Relaxed structures: Pnma SrSnO3(010) on Pnma CaSnO3(010)

1 cell of SrSnO3(010) on 1 of CaSnO3(010), with [001] along [001]; the film is strained by −0.6% and −3.6% in the plane and +1.9% along its normal. The learned potential PET-MAD placed the film on the substrate, for up to three pairs of terminations. DFT then relaxed up to 6 Å on each side of the interface, with the rest of the substrate held and the rest of the film rigid, and the same atoms of each slab alone.

The interface (10 Ca, 60 O, 20 Sn and 10 Sr atoms), relaxed in r2SCAN+rVV10:
100
Lattice="5.5101 0 0 0 5.6828 0 0 0 51.84" pbc="T T F"
O 3.768 1.106 6.634
O 4.495 3.949 6.633
Sn 5.419 0.029 7.045
Sn 2.847 2.871 7.044
O 1.173 1.613 7.382
O 1.582 4.454 7.383
Ca 2.654 0.288 8.915
Ca 0.101 3.129 8.915
O 3.332 2.624 8.998
O 4.933 5.465 8.999
O 1.091 1.69 10.502
O 1.663 4.531 10.503
Sn 2.755 2.835 10.956
Sn 0 5.676 10.957
O 3.842 1.141 11.38
O 4.423 3.982 11.38
O 0.57 0.218 12.926
Ca 5.433 2.535 12.926
O 2.185 3.059 12.926
Ca 2.832 5.377 12.926
O 3.842 1.141 14.472
O 4.423 3.982 14.472
Sn 0 0 14.897
Sn 2.755 2.841 14.897
O 1.087 1.7 15.323
O 1.668 4.542 15.323
Ca 2.678 0.306 16.869
O 3.325 2.624 16.869
Ca 0.077 3.147 16.869
O 4.94 5.465 16.869
O 1.087 1.7 18.414
O 1.668 4.542 18.414
Sn 0 0 18.84
Sn 2.755 2.841 18.84
O 3.842 1.141 19.265
O 4.423 3.982 19.265
O 0.579 0.222 20.803
Ca 5.43 2.536 20.805
O 2.176 3.063 20.803
Ca 2.835 5.377 20.805
O 3.845 1.142 22.342
O 4.42 3.985 22.341
Sn 2.751 2.839 22.767
Sn 0.005 5.681 22.767
O 1.087 1.699 23.208
O 1.669 4.54 23.207
O 3.309 2.628 24.727
O 4.957 5.469 24.727
Ca 2.69 0.295 24.752
Ca 0.066 3.137 24.753
O 1.108 1.685 26.338
O 1.649 4.527 26.338
Sn 5.497 0.003 26.701
Sn 2.77 2.845 26.701
O 3.859 1.154 27.042
O 4.408 3.995 27.042
O 0.358 0.071 28.749
O 2.398 2.912 28.749
Sr 5.455 2.62 28.771
Sr 2.811 5.462 28.771
O 3.89 1.168 30.536
O 4.376 4.01 30.537
Sn 2.752 2.828 30.804
Sn 0.004 5.67 30.804
O 1.134 1.648 31.083
O 1.622 4.489 31.083
Sr 2.708 0.177 32.857
O 3.083 2.76 32.857
Sr 0.049 3.021 32.857
O 5.183 5.603 32.857
O 1.143 1.645 34.642
O 1.616 4.488 34.642
Sn 2.755 2.834 34.917
Sn 0.001 5.675 34.916
O 3.899 1.182 35.193
O 4.369 4.023 35.189
O 0.328 0.065 36.976
Sr 5.461 2.65 36.976
O 2.429 2.909 36.976
Sr 2.806 5.489 36.976
O 3.898 1.183 38.761
O 4.367 4.024 38.761
Sn 2.755 2.834 39.035
Sn 0.001 5.676 39.035
O 1.141 1.647 39.307
O 1.614 4.488 39.31
Sr 2.715 0.184 41.075
O 3.06 2.765 41.093
Sr 0.043 3.027 41.075
O 5.207 5.609 41.093
O 1.08 1.708 42.918
O 1.678 4.55 42.917
Sn 2.764 2.832 43.16
Sn 5.504 5.673 43.16
O 3.828 1.114 43.343
O 4.44 3.955 43.341
Sr 0.039 2.64 45.075
Sr 2.722 5.479 45.075
O 0.215 0.072 45.209
O 2.543 2.915 45.208

The strained slab of Pnma SrSnO3(010) alone (30 O, 10 Sn and 10 Sr atoms), relaxed in r2SCAN+rVV10:
50
Lattice="5.5101 0 0 0 5.6828 0 0 0 32" pbc="T T F"
O 1.097 1.67 6.621
O 1.66 4.511 6.622
Sn 2.704 2.811 6.915
Sn 0.053 5.653 6.915
O 3.961 1.23 7.113
O 4.306 4.072 7.113
O 0.316 0.044 8.936
Sr 5.446 2.659 8.88
O 2.44 2.884 8.936
Sr 2.821 5.499 8.88
O 3.881 1.163 10.71
O 4.385 4.005 10.71
Sn 2.757 2.833 10.988
Sn 5.509 5.675 10.988
O 1.126 1.661 11.244
O 1.63 4.501 11.245
Sr 2.708 0.179 13.036
O 3.083 2.762 13.036
Sr 0.049 3.023 13.036
O 5.183 5.605 13.036
O 1.142 1.648 14.82
O 1.616 4.49 14.821
Sn 2.755 2.836 15.096
Sn 0.001 5.677 15.095
O 3.899 1.184 15.372
O 4.369 4.025 15.368
O 0.328 0.067 17.155
Sr 5.461 2.652 17.155
O 2.428 2.911 17.155
Sr 2.806 5.491 17.155
O 3.898 1.185 18.94
O 4.367 4.027 18.941
Sn 2.755 2.837 19.214
Sn 0.001 5.678 19.214
O 1.141 1.649 19.486
O 1.614 4.49 19.489
Sr 2.715 0.187 21.254
O 3.059 2.767 21.273
Sr 0.043 3.029 21.254
O 5.207 5.611 21.272
O 1.08 1.71 23.097
O 1.678 4.552 23.096
Sn 2.763 2.834 23.339
Sn 5.504 5.676 23.339
O 3.828 1.116 23.522
O 4.439 3.957 23.52
Sr 0.038 2.642 25.254
Sr 2.721 5.481 25.254
O 0.215 0.074 25.388
O 2.543 2.917 25.387

The interface (10 Ca, 60 O, 20 Sn and 10 Sr atoms), relaxed in r2SCAN+rVV10:
100
Lattice="5.5101 0 0 0 5.6828 0 0 0 51.84" pbc="T T F"
O 3.226 2.615 6.662
O 5.038 5.455 6.664
Ca 2.883 0.353 6.852
Ca 5.385 3.196 6.853
O 1.038 1.751 8.228
O 1.718 4.591 8.229
Sn 0.018 0.011 8.62
Sn 2.738 2.852 8.62
O 3.804 1.102 9.041
O 4.463 3.944 9.041
O 0.571 0.222 10.595
Ca 5.439 2.531 10.608
O 2.184 3.063 10.595
Ca 2.826 5.372 10.608
O 3.842 1.141 12.137
O 4.423 3.982 12.137
Sn 0 0 12.563
Sn 2.755 2.841 12.563
O 1.087 1.7 12.988
O 1.668 4.542 12.988
Ca 2.678 0.306 14.534
O 3.325 2.624 14.534
Ca 0.077 3.147 14.534
O 4.94 5.465 14.534
O 1.087 1.7 16.08
O 1.668 4.542 16.08
Sn 0 0 16.506
Sn 2.755 2.841 16.506
O 3.842 1.141 16.931
O 4.423 3.982 16.931
O 0.57 0.218 18.477
Ca 5.433 2.535 18.477
O 2.185 3.059 18.477
Ca 2.832 5.377 18.477
O 3.843 1.139 20.016
O 4.422 3.98 20.016
Sn 2.751 2.837 20.44
Sn 0.003 5.678 20.44
O 1.085 1.697 20.878
O 1.669 4.538 20.878
Ca 2.688 0.293 22.425
O 3.308 2.625 22.401
Ca 0.066 3.134 22.425
O 4.956 5.466 22.4
O 1.107 1.682 24.01
O 1.647 4.524 24.011
Sn 5.495 0.001 24.375
Sn 2.769 2.842 24.375
O 3.858 1.152 24.716
O 4.406 3.993 24.716
O 0.357 0.069 26.423
Sr 5.453 2.618 26.445
O 2.396 2.909 26.422
Sr 2.811 5.459 26.444
O 3.889 1.165 28.21
O 4.374 4.007 28.21
Sn 2.75 2.825 28.477
Sn 0.003 5.666 28.477
O 1.132 1.645 28.757
O 1.62 4.487 28.757
Sr 2.707 0.176 30.533
O 3.081 2.758 30.529
Sr 0.045 3.017 30.533
O 5.182 5.6 30.529
O 1.14 1.639 32.306
O 1.613 4.482 32.307
Sn 2.753 2.828 32.581
Sn 5.509 5.669 32.581
O 3.897 1.176 32.858
O 4.367 4.017 32.853
O 0.325 0.059 34.641
Sr 5.458 2.644 34.641
O 2.426 2.903 34.641
Sr 2.804 5.483 34.641
O 3.896 1.177 36.426
O 4.365 4.018 36.426
Sn 2.753 2.829 36.7
Sn 5.509 5.67 36.7
O 1.139 1.641 36.972
O 1.612 4.482 36.975
Sr 2.706 0.171 38.759
O 3.081 2.754 38.759
Sr 0.047 3.015 38.76
O 5.181 5.597 38.76
O 1.14 1.639 40.544
O 1.613 4.482 40.545
Sn 2.755 2.827 40.81
Sn 5.508 5.669 40.81
O 3.884 1.16 41.088
O 4.379 4.002 41.086
O 0.318 0.045 42.861
Sr 5.445 2.651 42.915
O 2.435 2.887 42.86
Sr 2.821 5.489 42.915
O 3.948 1.217 44.682
O 4.316 4.06 44.681
Sn 2.704 2.808 44.889
Sn 0.052 5.65 44.889
O 1.082 1.681 45.18
O 1.672 4.522 45.18

The strained slab of Pnma SrSnO3(010) alone (30 O, 10 Sn and 10 Sr atoms), relaxed in r2SCAN+rVV10:
50
Lattice="5.5101 0 0 0 5.6828 0 0 0 32" pbc="T T F"
O 0.211 0.068 6.613
O 2.54 2.909 6.614
Sr 0.038 2.635 6.75
Sr 2.713 5.477 6.75
O 3.823 1.105 8.483
O 4.437 3.946 8.483
Sn 2.761 2.824 8.661
Sn 5.5 5.666 8.661
O 1.079 1.699 8.9
O 1.671 4.54 8.9
Sr 2.711 0.177 10.746
O 3.051 2.763 10.732
Sr 0.039 3.019 10.746
O 5.209 5.605 10.732
O 1.139 1.641 12.513
O 1.612 4.484 12.514
Sn 2.752 2.83 12.788
Sn 5.508 5.671 12.788
O 3.895 1.178 13.064
O 4.365 4.019 13.06
O 0.324 0.06 14.847
Sr 5.457 2.646 14.848
O 2.425 2.904 14.847
Sr 2.802 5.485 14.847
O 3.894 1.178 16.632
O 4.364 4.02 16.633
Sn 2.752 2.83 16.907
Sn 5.508 5.672 16.907
O 1.138 1.643 17.179
O 1.611 4.483 17.182
Sr 2.704 0.173 18.966
O 3.079 2.756 18.966
Sr 0.045 3.016 18.966
O 5.18 5.599 18.966
O 1.139 1.641 20.751
O 1.612 4.484 20.751
Sn 2.754 2.829 21.016
Sn 5.506 5.671 21.017
O 3.882 1.162 21.294
O 4.378 4.003 21.292
O 0.317 0.046 23.067
Sr 5.444 2.653 23.121
O 2.433 2.889 23.067
Sr 2.819 5.49 23.122
O 3.947 1.219 24.889
O 4.315 4.061 24.888
Sn 2.703 2.81 25.096
Sn 0.051 5.652 25.096
O 1.08 1.683 25.386
O 1.671 4.523 25.386

The interface (10 Ca, 60 O, 20 Sn and 10 Sr atoms), relaxed in r2SCAN+rVV10:
100
Lattice="5.5101 0 0 0 5.6828 0 0 0 51.84" pbc="T T F"
O 3.226 2.615 6.661
O 5.038 5.455 6.662
Ca 2.883 0.353 6.851
Ca 5.385 3.196 6.851
O 1.038 1.751 8.227
O 1.718 4.591 8.227
Sn 0.018 0.011 8.619
Sn 2.738 2.852 8.618
O 3.804 1.102 9.039
O 4.463 3.944 9.04
O 0.571 0.222 10.593
Ca 5.439 2.531 10.607
O 2.184 3.063 10.593
Ca 2.826 5.372 10.607
O 3.842 1.141 12.136
O 4.423 3.982 12.136
Sn 0 0 12.561
Sn 2.755 2.841 12.561
O 1.087 1.7 12.987
O 1.668 4.542 12.987
Ca 2.678 0.306 14.533
O 3.325 2.624 14.533
Ca 0.077 3.147 14.533
O 4.94 5.465 14.533
O 1.087 1.7 16.078
O 1.668 4.542 16.078
Sn 0 0 16.504
Sn 2.755 2.841 16.504
O 3.842 1.141 16.929
O 4.423 3.982 16.929
O 0.57 0.218 18.475
Ca 5.433 2.535 18.475
O 2.185 3.059 18.475
Ca 2.832 5.377 18.475
O 3.842 1.144 20.023
O 4.422 3.986 20.023
Sn 5.508 0.004 20.443
Sn 2.757 2.845 20.443
O 1.086 1.707 20.834
O 1.669 4.548 20.834
Ca 2.67 0.311 22.38
O 3.354 2.616 22.424
Ca 0.084 3.152 22.38
O 4.91 5.457 22.423
O 1.13 1.619 23.779
O 1.623 4.461 23.778
Sn 0.042 0.045 24.357
Sn 2.711 2.887 24.357
O 3.656 0.975 24.761
O 4.609 3.814 24.761
O 1.816 2.637 26.27
O 0.937 5.48 26.27
Sn 2.809 0.745 26.676
Sn 5.455 3.587 26.676
O 4.343 2.026 27.199
O 3.92 4.868 27.2
O 2.336 0.868 28.699
O 0.418 3.709 28.699
Sr 5.439 0.554 28.769
Sr 2.825 3.395 28.768
O 4.358 1.967 30.509
O 3.905 4.808 30.508
Sn 2.745 0.768 30.765
Sn 0.008 3.61 30.765
O 1.608 2.417 31.059
O 1.144 5.259 31.059
O 3.081 0.701 32.821
Sr 0.047 0.961 32.821
O 5.182 3.544 32.821
Sr 2.706 3.801 32.821
O 1.614 2.429 34.606
O 1.141 5.269 34.605
Sn 2.754 0.775 34.881
Sn -0.001 3.616 34.88
O 4.367 1.964 35.153
O 3.897 4.806 35.157
Sr 5.459 0.591 36.94
O 2.427 0.849 36.94
Sr 2.804 3.43 36.94
O 0.326 3.688 36.94
O 4.366 1.965 38.725
O 3.896 4.806 38.725
Sn 2.754 0.775 38.999
Sn 5.51 3.617 38.999
O 1.613 2.428 39.274
O 1.139 5.271 39.271
Sr 0.041 0.968 41.039
Sr 2.713 3.808 41.039
O 3.058 0.706 41.057
O 5.205 3.55 41.057
O 1.676 2.49 42.881
O 1.079 5.332 42.882
Sn 2.762 0.772 43.124
Sn 5.503 3.614 43.124
O 4.438 1.896 43.305
O 3.827 4.737 43.307
Sr 0.037 0.581 45.039
Sr 2.72 3.42 45.039
O 2.541 0.856 45.172
O 0.214 3.695 45.173
